Relaxed surfaces of CrMo3P16B4Si4Li4 (R3m)

Miller indices refer to the conventional cell with roughly a = 6.6 Å, c = 36.9 Å. A slab's termination, or an adsorbate's site, needn't be the most stable one. Unless it was free, the lattice is the bulk crystal's, which may come from another functional.

A (0001) slab (4 B, 1 Cr, 4 Li, 3 Mo, 16 P and 4 Si atoms), relaxed in r2SCAN with the first 12 atoms held:
32
Lattice="6.66 0 0 -3.33 5.7677 0 0 0 25.1486" pbc="T T F"
P 3.33 1.923 10.571
P 0 1.847 10.652
P -1.731 4.844 10.652
P 1.731 4.844 10.652
Cr 0 0 12.039
Mo 3.33 0.025 12.026
Mo 1.687 2.871 12.026
Mo 4.973 2.871 12.026
P 0 1.864 13.487
P 3.33 1.923 13.538
P -1.716 4.836 13.487
P 1.716 4.836 13.487
P 0 0 7.283
P -1.647 2.894 7.33
P 1.647 2.894 7.33
P 0 5.747 7.33
Si 3.33 1.923 8.342
Si 0 1.899 8.399
Si -1.686 4.818 8.399
Si 1.686 4.818 8.399
B 0 1.91 15.458
B 3.33 1.923 15.488
B -1.676 4.813 15.458
B 1.676 4.813 15.458
P -1.661 2.886 16.131
P 1.661 2.886 16.131
P 0 5.763 16.131
P 0 0 16.154
Li 0 1.929 17.733
Li 3.33 1.923 17.738
Li -1.66 4.803 17.733
Li 1.66 4.803 17.733

A (11-20) slab (16 B, 4 Cr, 16 Li, 12 Mo, 64 P and 16 Si atoms), relaxed in r2SCAN:
128
Lattice="11.5354 0 0 3.8451 12.8129 0 0 0 28.0312" pbc="T T F"
P 12.444 8.007 6.932
P 14.295 11.449 7.278
P 10.565 1.51 7.489
Si 14.059 9.31 7.538
P 8.608 3.895 7.555
Li 10.405 5.876 7.634
Mo 8.561 0.153 7.772
B 10.327 3.277 8.055
Si 6.059 9.177 8.496
P 9.416 8.059 8.622
P 4.011 8.195 8.72
Si 11.429 8.908 8.667
P 11.343 11.186 8.824
Li 1.972 6.102 8.883
Li 7.613 5.958 8.965
P 5.811 11.352 8.994
Mo 3.894 12.78 9.014
P 1.916 1.527 9.056
P 7.535 1.761 9.094
P 5.765 4.187 9.144
P 11.541 4.155 9.246
B 7.659 3.672 9.32
Cr 6.15 0.04 9.426
B 1.709 3.27 9.549
P 12.531 8.112 10.494
P 6.694 8.181 10.476
Si 8.724 9.035 10.45
Si 2.951 9.2 10.454
P 8.747 11.295 10.587
Mo 6.84 12.762 10.642
P 4.879 1.497 10.695
B 4.857 3.458 10.748
Li 4.879 5.949 10.702
Li 10.501 5.987 10.731
P 14.414 11.443 10.734
Mo 12.339 12.779 10.673
P 10.582 1.381 10.797
P 2.939 4.133 10.759
B 10.534 3.413 10.865
P 8.692 4.173 10.891
P 3.843 8.101 12.231
Si 5.789 9.179 12.239
P 1.917 1.401 12.334
Li 1.941 5.861 12.32
P 9.612 8.087 12.296
Si 11.593 9.056 12.27
P 5.747 11.403 12.316
Mo 9.681 12.742 12.323
P 7.709 1.478 12.401
B 1.927 3.387 12.383
B 7.688 3.444 12.432
P 5.777 4.102 12.408
P 11.562 4.094 12.422
P 11.578 11.271 12.355
Cr 3.875 12.781 12.371
Li 7.672 5.893 12.453
P 4.875 1.407 14.048
P 10.643 1.407 13.983
B 4.827 3.378 14.013
B 10.595 3.378 14.018
P 2.91 4.067 13.981
Li 4.791 5.837 14.002
Li 10.558 5.837 14.029
P 6.748 8.106 13.965
Si 2.938 9.145 13.986
Si 8.706 9.145 14.046
P 14.507 11.366 13.959
Mo 6.759 12.751 14.041
Mo 12.527 12.751 13.991
P 8.677 4.067 14.05
P 12.516 8.106 14.066
P 8.739 11.366 14.072
P 1.941 1.478 15.631
B 1.92 3.444 15.599
B 7.694 3.387 15.649
P 5.795 4.094 15.609
P 11.545 4.102 15.623
Li 1.904 5.893 15.578
P 7.685 1.401 15.697
Li 7.708 5.861 15.712
P 3.844 8.087 15.735
P 5.81 11.271 15.677
P 11.515 11.403 15.715
Mo 3.913 12.742 15.708
Cr 9.642 12.781 15.66
P 9.61 8.101 15.8
Si 5.825 9.056 15.761
Si 11.556 9.179 15.792
P 2.924 4.173 17.141
P 4.814 1.381 17.234
B 4.766 3.413 17.166
P 10.647 1.497 17.336
B 10.624 3.458 17.283
P 8.707 4.133 17.272
Li 10.646 5.949 17.329
Li 4.733 5.987 17.3
P 8.646 11.443 17.297
P 14.515 11.295 17.444
Mo 6.571 12.779 17.359
Mo 12.607 12.762 17.39
P 6.763 8.112 17.537
P 12.461 8.181 17.555
Si 2.957 9.035 17.581
Si 8.719 9.2 17.577
B 7.476 3.27 18.482
Cr 0.383 0.04 18.606
B 1.892 3.672 18.712
P 5.773 4.155 18.785
P 1.768 1.761 18.937
P 11.533 4.187 18.887
P 7.684 1.527 18.975
P 11.578 11.352 19.038
Mo 9.662 12.78 19.018
Li 1.845 5.958 19.066
Li 7.74 6.102 19.148
P 5.575 11.186 19.207
P 9.779 8.195 19.311
P 3.648 8.059 19.41
Si 5.662 8.908 19.365
Si 11.827 9.177 19.536
B 4.559 3.277 19.977
Mo 2.793 0.153 20.259
Li 4.638 5.876 20.397
P 4.797 1.51 20.543
P 2.841 3.895 20.476
Si 8.292 9.31 20.494
P 8.527 11.449 20.753
P 6.677 8.007 21.099

A (11-20) slab (16 B, 4 Cr, 16 Li, 12 Mo, 64 P and 16 Si atoms), relaxed in r2SCAN:
128
Lattice="11.5354 0 0 3.8451 12.8129 0 0 0 28.0312" pbc="T T F"
P 12.434 8.006 6.935
P 14.298 11.446 7.266
P 10.533 1.514 7.503
Si 14.046 9.313 7.542
P 8.639 3.99 7.572
Li 10.428 5.912 7.641
Mo 8.554 0.133 7.784
B 10.324 3.286 8.066
Si 6.047 9.185 8.503
P 9.401 8.073 8.614
P 4.001 8.193 8.717
Si 11.421 8.9 8.675
P 11.337 11.172 8.846
Li 1.972 6.099 8.882
Li 7.632 5.967 8.999
P 5.793 11.351 9.009
Mo 3.884 12.772 9.014
P 1.914 1.515 9.061
P 7.527 1.761 9.071
P 5.775 4.19 9.149
P 11.556 4.16 9.245
B 7.668 3.668 9.309
Cr 6.144 0.038 9.43
B 1.716 3.262 9.55
P 12.525 8.1 10.5
P 6.691 8.184 10.474
Si 8.721 9.036 10.45
Si 2.944 9.192 10.455
P 8.745 11.294 10.595
P 4.879 1.498 10.699
B 4.864 3.456 10.75
Li 4.881 5.948 10.704
Li 10.513 5.976 10.743
P 14.411 11.435 10.736
Mo 6.842 12.764 10.651
Mo 12.341 12.776 10.671
P 10.582 1.383 10.794
P 2.945 4.129 10.758
B 10.538 3.41 10.861
P 8.695 4.173 10.888
P 3.84 8.099 12.232
Si 5.787 9.177 12.239
P 1.916 1.4 12.339
Li 1.944 5.858 12.317
P 9.607 8.085 12.295
Si 11.589 9.053 12.272
P 5.746 11.4 12.32
Mo 9.683 12.74 12.324
P 7.714 1.476 12.397
B 1.931 3.386 12.382
B 7.692 3.44 12.431
P 5.782 4.1 12.41
P 11.564 4.092 12.419
P 11.58 11.268 12.354
Cr 3.875 12.779 12.369
Li 7.68 5.887 12.454
P 4.878 1.404 14.049
P 10.646 1.404 13.982
B 4.831 3.376 14.014
B 10.599 3.376 14.017
P 2.913 4.065 13.982
P 8.68 4.065 14.049
Li 4.795 5.834 14.001
Li 10.563 5.834 14.03
P 6.746 8.103 13.965
Si 2.935 9.144 13.985
Si 8.703 9.144 14.046
P 14.508 11.366 13.958
Mo 6.76 12.749 14.042
Mo 12.527 12.749 13.989
P 12.514 8.103 14.066
P 8.74 11.366 14.073
P 1.946 1.476 15.634
B 1.925 3.44 15.6
B 7.698 3.386 15.649
P 5.796 4.092 15.612
P 11.55 4.1 15.621
Li 1.912 5.887 15.577
P 7.684 1.4 15.693
Li 7.711 5.858 15.714
P 3.839 8.085 15.736
P 5.812 11.268 15.677
P 11.514 11.4 15.711
Mo 3.916 12.74 15.708
Cr 9.643 12.779 15.663
P 9.608 8.099 15.799
Si 5.822 9.053 15.759
Si 11.554 9.177 15.792
P 2.927 4.173 17.143
P 4.814 1.383 17.238
B 4.77 3.41 17.17
P 10.647 1.498 17.332
B 10.631 3.456 17.281
P 8.713 4.129 17.273
Li 10.648 5.948 17.328
Li 4.745 5.976 17.288
P 8.644 11.435 17.295
P 14.513 11.294 17.437
Mo 6.573 12.776 17.36
Mo 12.61 12.764 17.38
P 6.757 8.1 17.531
P 12.458 8.184 17.557
Si 2.953 9.036 17.581
Si 8.711 9.192 17.576
B 7.484 3.262 18.482
Cr 0.377 0.038 18.601
B 1.901 3.668 18.722
P 5.788 4.16 18.787
P 11.542 4.19 18.883
P 7.681 1.515 18.97
P 1.76 1.761 18.96
Li 1.865 5.967 19.033
P 11.561 11.351 19.022
Mo 9.651 12.772 19.017
Li 7.74 6.099 19.149
P 5.569 11.172 19.185
P 9.769 8.193 19.315
P 3.634 8.073 19.417
Si 5.654 8.9 19.357
Si 11.814 9.185 19.528
B 4.557 3.286 19.965
Mo 2.786 0.133 20.247
Li 4.66 5.912 20.39
P 4.765 1.514 20.528
P 2.871 3.99 20.459
Si 8.278 9.313 20.489
P 8.53 11.446 20.765
P 6.666 8.006 21.096

A (01-15) slab (12 B, 3 Cr, 12 Li, 9 Mo, 48 P and 12 Si atoms), relaxed in r2SCAN with the first 36 atoms held:
96
Lattice="6.66 0 0 3.33 16.018 0 0 0 28.0728" pbc="T T F"
B 3.33 12.974 11.547
B 6.66 13.008 11.556
Si 3.33 3.861 11.904
Si 6.66 3.898 11.957
P 4.944 9.698 12.641
P 8.376 9.698 12.641
P 6.66 1.839 12.79
P 3.33 1.856 12.829
Li 3.33 14.908 12.962
Li 6.66 14.909 12.981
P 3.33 5.618 13.222
P 6.66 5.637 13.331
Mo 1.687 7.351 13.336
Mo 4.973 7.351 13.336
P 3.33 12.395 13.499
P 6.66 12.371 13.488
B 4.983 11.256 13.837
B 8.337 11.256 13.837
Si 1.647 2.186 14.239
Si 5.013 2.186 14.239
P 6.66 7.915 15.019
P 3.33 7.991 15.002
P 1.683 0.144 15.111
P 4.977 0.144 15.111
Li 5.008 13.163 15.287
Li 8.311 13.163 15.287
P 1.599 3.974 15.546
P 5.061 3.974 15.546
Mo 3.33 5.643 15.612
Cr 6.66 5.638 15.64
P 5 10.645 15.788
P 8.32 10.645 15.788
B 3.33 9.547 16.169
B 6.66 9.512 16.161
Si 6.66 0.4 16.517
Si 3.33 0.436 16.571
Si 6.66 7.53 6.843
Si 3.33 7.612 6.928
P 3.33 5.516 7.965
P 6.66 5.516 8.003
P 5.604 13.154 8.358
P 7.716 13.154 8.358
P 6.66 9.009 8.558
P 3.33 9.134 8.635
Li 6.66 2.244 8.735
Li 3.33 2.416 8.713
Mo 5.1 10.816 8.868
Mo 8.22 10.816 8.868
P 3.33 15.808 8.953
P 3.33 0.008 9.092
B 5.049 14.842 9.318
B 8.271 14.842 9.318
Si 1.683 5.766 9.416
Si 4.977 5.766 9.416
P 3.33 11.392 10.418
P 1.646 3.744 10.45
P 5.014 3.744 10.45
P 6.66 11.392 10.535
Li 1.627 0.545 10.846
Li 5.033 0.545 10.846
P 1.752 7.43 10.904
P 4.908 7.43 10.904
Cr 3.33 9.119 10.992
Mo 6.66 9.087 10.985
P 4.993 14.072 11.206
P 8.326 14.072 11.206
P 1.612 6.287 17.23
P 5.048 6.287 17.23
Li 6.66 11.62 17.575
P 3.33 14.502 17.598
P 6.66 14.429 17.706
P 6.66 2.232 17.763
P 3.33 2.251 17.796
Li 3.33 11.645 17.765
Mo 1.646 3.955 17.96
Mo 5.014 3.954 17.96
P 3.33 9.001 18.055
P 6.66 9.034 18.07
B 1.654 7.922 18.37
B 5.006 7.922 18.37
Si 4.942 14.601 19.148
Si 8.379 14.6 19.148
P 3.33 4.518 19.718
P 6.66 4.631 19.667
Li 4.968 9.969 19.838
Li 8.352 9.969 19.838
Cr 3.33 2.189 19.961
Mo 6.66 2.239 20.042
P 1.708 0.681 20.134
P 4.953 0.681 20.133
P 4.431 12.625 20.079
P 8.891 12.625 20.079
B 3.33 6.342 20.232
B 6.66 6.415 20.241
P 1.679 7.403 20.332
P 4.981 7.402 20.332

A (10-17) slab (12 B, 3 Cr, 12 Li, 9 Mo, 48 P and 12 Si atoms), relaxed in r2SCAN with the first 40 atoms held:
96
Lattice="6.66 0 0 -3.33 18.5819 0 0 0 26.363" pbc="T T F"
Si 0 6.312 11.03
Si 3.33 6.37 11
P 1.683 4.885 11.119
P 4.977 4.885 11.119
P -1.731 9.943 11.343
P 1.731 9.943 11.343
P 3.33 14.05 11.267
P 0 14.057 11.345
Mo -1.687 12.32 11.708
Mo 1.687 12.32 11.708
B -1.653 17.452 11.866
B 1.653 17.452 11.866
Li 0 2.604 12.113
Li 3.33 2.624 12.115
P 1.66 0.736 12.7
P 5 0.736 12.7
Si 1.683 8.436 12.966
Si 4.977 8.436 12.966
P 0 6.997 13.129
P 3.33 6.956 13.141
P -1.614 16.081 13.273
P 1.614 16.081 13.273
P 3.33 12.004 13.416
P 0 12.114 13.41
Cr 0 14.408 13.679
Mo 3.33 14.381 13.671
B 3.33 0.986 13.836
B 0 0.973 13.869
Li 1.678 4.71 14.118
Li 4.982 4.71 14.118
P 0 2.845 14.672
P 3.33 2.83 14.695
Si 0 10.547 14.977
Si 3.33 10.489 15.007
P 1.647 9.063 15.096
P 5.013 9.063 15.096
P 0 18.227 15.244
P -1.599 14.12 15.32
P 1.599 14.12 15.32
P 3.33 18.234 15.322
P 0 9.704 7.309
P 3.33 9.596 7.407
P 1.091 5.652 7.493
P 5.569 5.652 7.493
Mo 1.573 8.019 7.823
Mo 5.087 8.019 7.823
Li 0 16.971 8.199
Li 3.33 17.09 8.306
P 3.33 2.646 8.741
B 2.469 13.532 8.66
B 4.191 13.532 8.66
P -1.7 15.27 8.823
P 1.7 15.27 8.823
P 0 2.486 9.002
Si 1.607 3.961 8.988
Si 5.053 3.961 8.988
P -1.796 11.876 9.25
P 1.796 11.876 9.25
P 3.33 7.898 9.413
P 0 7.928 9.549
Cr 3.33 10.18 9.7
Mo 0 10.302 9.675
B 0 15.428 9.943
B 3.33 15.568 10
Li 1.694 0.863 10.14
Li 4.966 0.863 10.14
P 0 17.294 10.705
P 3.33 17.35 10.784
Mo -1.644 16.495 15.725
Mo 1.644 16.495 15.725
B 1.657 2.948 15.838
B 5.003 2.948 15.838
Li 0 6.994 15.834
Li 3.33 6.988 15.83
P 1.663 4.736 16.705
P 4.996 4.736 16.705
P 1.614 1.45 17.13
P 5.046 1.45 17.13
P 0 11.176 17.131
P 3.33 11.253 17.131
Si -1.635 12.716 17.11
Si 1.635 12.716 17.11
B 0 5.406 17.438
B 3.33 5.403 17.437
P 0 16.118 17.414
Cr 3.33 18.577 17.441
P 3.33 16.301 17.488
Mo 0 18.528 17.524
Li 1.657 8.854 18.06
Li 5.003 8.854 18.06
P 0 6.972 18.397
P 3.33 6.976 18.387
Si 3.33 14.573 18.753
P -1.56 13.447 19.262
P 1.56 13.447 19.262
Si 0 15.114 19.425
